Relaxed structures: P4/nmm LaSF(101) on Pnma CsPbBr3(010)

2 cells of LaSF(101) on 1 of CsPbBr3(010), with [10-1] along [001]; the film is strained by +4.4% and −1.1% in the plane and −1.1% along its normal. The learned potential PET-MAD placed the film on the substrate, for up to three pairs of terminations. DFT then relaxed up to 6 Å on each side of the interface, with the rest of the substrate held and the rest of the film rigid, and the same atoms of each slab alone.

The interface (24 Br, 8 Cs, 24 F, 24 La, 8 Pb and 24 S atoms), relaxed in r2SCAN+rVV10:
112
Lattice="7.9385 0 0 0 8.429 0 0 0 57.6" pbc="T T F"
Br 0.334 0.029 7.212
Br 3.622 4.257 7.216
Cs 7.91 3.66 7.499
Cs 4.011 7.874 7.499
Br 5.485 1.664 9.818
Br 6.424 5.88 9.82
Pb 3.96 4.213 10.139
Pb 0.011 8.424 10.135
Br 1.503 2.573 10.608
Br 2.468 6.785 10.608
Cs 3.791 0.582 13.17
Br 4.482 4.184 13.17
Cs 0.179 4.796 13.17
Br 7.426 8.398 13.17
Br 1.507 2.561 15.701
Br 2.463 6.776 15.701
Pb 0 0 16.109
Pb 3.969 4.215 16.109
Br 5.476 1.653 16.518
Br 6.432 5.868 16.518
Br 0.513 0.031 19.049
Cs 7.76 3.633 19.049
Br 3.457 4.245 19.049
Cs 4.148 7.847 19.049
Br 5.476 1.653 21.58
Br 6.432 5.868 21.58
Pb 0 0 21.988
Pb 3.969 4.215 21.988
Br 1.507 2.561 22.396
Br 2.463 6.776 22.396
Cs 0.069 4.799 24.704
Cs 3.873 0.59 24.752
Br 4.483 4.168 24.916
Br 7.425 8.409 24.98
Br 2.217 6.635 26.982
Br 1.624 2.468 27.108
Pb 3.711 4.346 28.101
Pb 0.544 0.11 28.275
Br 5.64 2.262 29.523
Br 5.647 6.457 29.519
S 2.354 0.169 30.327
S 2.565 4.396 30.494
F 7.365 0.157 31.109
F 7.473 4.374 31.157
La 0.893 2.288 31.731
La 0.894 6.476 31.75
La 5.073 0.16 31.807
La 5.176 4.376 31.892
F 6.453 2.267 32.654
F 6.451 6.486 32.658
S 3.429 2.25 33.151
S 3.43 6.506 33.158
S 0.604 0.165 33.9
S 0.601 4.378 33.926
F 5.448 0.165 34.328
F 5.438 4.377 34.362
La 6.841 2.263 35.179
La 6.84 6.499 35.182
La 3.11 0.163 35.327
La 3.1 4.376 35.336
F 4.482 2.271 36.124
F 4.482 6.485 36.124
S 1.399 2.26 36.647
S 1.399 6.475 36.647
S 6.521 0.18 37.304
S 6.521 4.395 37.304
F 3.435 0.16 37.829
F 3.435 4.374 37.829
La 4.835 2.307 38.624
La 4.835 6.521 38.624
La 1.073 0.136 38.777
La 1.073 4.35 38.777
F 2.471 2.271 39.575
F 2.471 6.485 39.575
S 7.326 2.26 40.098
S 7.326 6.475 40.098
S 4.51 0.18 40.755
S 4.51 4.395 40.755
F 1.424 0.16 41.28
F 1.424 4.374 41.28
La 2.824 2.307 42.075
La 2.824 6.521 42.075
La 7 0.136 42.228
La 7 4.35 42.228
F 0.46 2.271 43.026
F 0.46 6.485 43.026
S 5.314 2.26 43.548
S 5.314 6.475 43.548
S 2.498 0.18 44.206
S 2.498 4.395 44.206
F 7.351 0.16 44.731
F 7.351 4.374 44.731
La 0.842 2.275 45.529
La 0.842 6.489 45.529
La 4.971 0.166 45.7
La 4.971 4.381 45.7
F 6.401 2.274 46.462
F 6.401 6.488 46.462
S 3.351 2.273 47.029
S 3.351 6.487 47.029
S 0.488 0.165 47.617
S 0.488 4.379 47.617
F 5.448 0.174 48.372
F 5.448 4.388 48.372
La 6.762 2.274 48.903
La 6.762 6.489 48.903
La 2.877 0.149 49.253
La 2.877 4.364 49.253
F 4.642 2.293 49.959
F 4.642 6.507 49.959
S 1.256 2.262 50.349
S 1.256 6.476 50.349

The strained slab of P4/nmm LaSF(101) alone (24 F, 24 La and 24 S atoms), relaxed in r2SCAN+rVV10:
72
Lattice="7.9385 0 0 0 8.429 0 0 0 33.6" pbc="T T F"
S 2.692 0.177 6.893
S 2.667 4.384 6.897
F 7.218 0.438 7.241
F 7.17 4.031 7.215
La 0.987 2.276 7.963
La 1.174 6.51 8.008
La 5.135 0.182 8.326
La 5.12 4.345 8.322
F 6.448 6.474 8.583
F 6.385 2.258 9.027
S 3.413 2.269 9.624
S 3.515 6.487 9.63
S 0.559 0.13 10.188
S 0.554 4.412 10.177
F 5.46 0.153 10.775
F 5.456 4.384 10.772
La 6.859 2.272 11.535
La 6.864 6.484 11.54
La 3.087 0.166 11.711
La 3.084 4.369 11.709
F 4.497 2.269 12.501
F 4.497 6.484 12.501
S 1.413 2.259 13.024
S 1.413 6.473 13.024
S 6.536 0.179 13.681
S 6.536 4.393 13.681
F 3.45 0.158 14.206
F 3.45 4.373 14.206
La 4.85 2.305 15.001
La 4.85 6.52 15.001
La 1.087 0.134 15.154
La 1.087 4.348 15.154
F 2.486 2.269 15.952
F 2.486 6.484 15.952
S 7.34 2.259 16.475
S 7.34 6.473 16.475
S 4.525 0.179 17.132
S 4.525 4.393 17.132
F 1.438 0.158 17.657
F 1.438 4.373 17.657
La 2.838 2.305 18.452
La 2.838 6.52 18.452
La 7.014 0.134 18.605
La 7.014 4.348 18.605
F 0.474 2.269 19.403
F 0.474 6.484 19.403
S 5.329 2.259 19.926
S 5.329 6.473 19.926
S 2.513 0.179 20.583
S 2.513 4.393 20.583
F 7.365 0.158 21.108
F 7.365 4.373 21.108
La 0.856 2.273 21.906
La 0.856 6.488 21.906
La 4.985 0.165 22.077
La 4.985 4.379 22.077
F 6.416 2.272 22.839
F 6.416 6.487 22.839
S 3.366 2.271 23.406
S 3.366 6.486 23.406
S 0.502 0.163 23.994
S 0.502 4.378 23.994
F 5.463 0.172 24.749
F 5.463 4.387 24.749
La 6.777 2.273 25.28
La 6.777 6.487 25.28
La 2.892 0.147 25.63
La 2.892 4.362 25.63
F 4.656 2.291 26.336
F 4.656 6.506 26.336
S 1.271 2.26 26.726
S 1.271 6.475 26.726

The interface (24 Br, 8 Cs, 24 F, 24 La, 8 Pb and 24 S atoms), relaxed in r2SCAN+rVV10:
112
Lattice="7.9385 0 0 0 8.429 0 0 0 56" pbc="T T F"
Br 1.505 2.503 6.751
Br 2.477 6.724 6.752
Pb 3.928 4.142 6.974
Pb 0.044 8.354 6.974
Br 5.606 1.722 7.533
Br 6.309 5.936 7.539
Br 0.515 0.004 9.8
Br 3.457 4.221 9.804
Cs 4.153 7.87 9.849
Cs 7.768 3.653 9.851
Br 5.476 1.653 12.396
Br 6.432 5.868 12.396
Pb 0 0 12.805
Pb 3.969 4.215 12.805
Br 1.507 2.561 13.213
Br 2.463 6.776 13.213
Cs 3.791 0.582 15.744
Br 4.482 4.184 15.744
Cs 0.179 4.796 15.744
Br 7.426 8.398 15.744
Br 1.507 2.561 18.275
Br 2.463 6.776 18.275
Pb 0 0 18.683
Pb 3.969 4.215 18.683
Br 5.476 1.653 19.091
Br 6.432 5.868 19.091
Br 0.513 0.031 21.622
Cs 7.76 3.633 21.622
Br 3.457 4.245 21.622
Cs 4.148 7.847 21.622
Br 5.522 1.718 24.01
Br 6.303 5.941 24.023
Pb 7.857 0.029 24.562
Br 1.582 2.467 24.747
Pb 4.013 4.208 24.663
Br 2.304 6.605 24.663
Cs 3.639 0.415 26.965
Cs 0.156 4.794 26.987
Br 7.181 0.021 27.494
Br 4.73 4.125 27.8
S 2.066 2.28 29.388
S 2.138 6.475 29.366
F 6.787 6.087 29.806
F 6.814 2.464 29.892
La 0.511 0.159 30.436
La 0.459 4.333 30.652
La 4.603 2.307 30.758
La 4.616 6.382 30.765
F 5.901 0.111 31.065
F 5.879 4.331 31.553
S 2.978 0.142 32.074
S 2.931 4.351 32.127
S 0.05 2.205 32.749
S 0.038 6.495 32.722
F 4.945 2.227 33.24
F 4.937 6.468 33.244
La 6.328 0.131 34.031
La 6.316 4.344 34.06
La 2.577 2.227 34.205
La 2.567 6.474 34.2
F 3.959 0.134 35.003
F 3.959 4.349 35.003
S 0.876 0.145 35.525
S 0.876 4.359 35.525
S 5.998 2.225 36.183
S 5.998 6.439 36.183
F 2.912 2.245 36.708
F 2.912 6.46 36.708
La 4.312 0.098 37.502
La 4.312 4.312 37.502
La 0.55 2.269 37.655
La 0.55 6.484 37.655
F 1.948 0.134 38.454
F 1.948 4.349 38.454
S 6.803 0.145 38.976
S 6.803 4.359 38.976
S 3.987 2.225 39.633
S 3.987 6.439 39.633
F 0.9 2.245 40.158
F 0.9 6.46 40.158
La 2.3 0.098 40.953
La 2.3 4.312 40.953
La 6.477 2.269 41.106
La 6.477 6.484 41.106
F 7.875 0.134 41.904
F 7.875 4.349 41.904
S 4.791 0.145 42.427
S 4.791 4.359 42.427
S 1.975 2.225 43.084
S 1.975 6.439 43.084
F 6.827 2.245 43.609
F 6.827 6.46 43.609
La 0.318 0.13 44.407
La 0.318 4.345 44.407
La 4.447 2.239 44.579
La 4.447 6.453 44.579
F 5.878 0.132 45.34
F 5.878 4.346 45.34
S 2.828 0.132 45.907
S 2.828 4.347 45.907
S 7.903 2.24 46.495
S 7.903 6.455 46.495
F 4.925 2.231 47.25
F 4.925 6.446 47.25
La 6.239 0.131 47.782
La 6.239 4.345 47.782
La 2.354 2.256 48.131
La 2.354 6.471 48.131
F 4.119 0.112 48.837
F 4.119 4.327 48.837
S 0.733 0.143 49.227
S 0.733 4.358 49.227
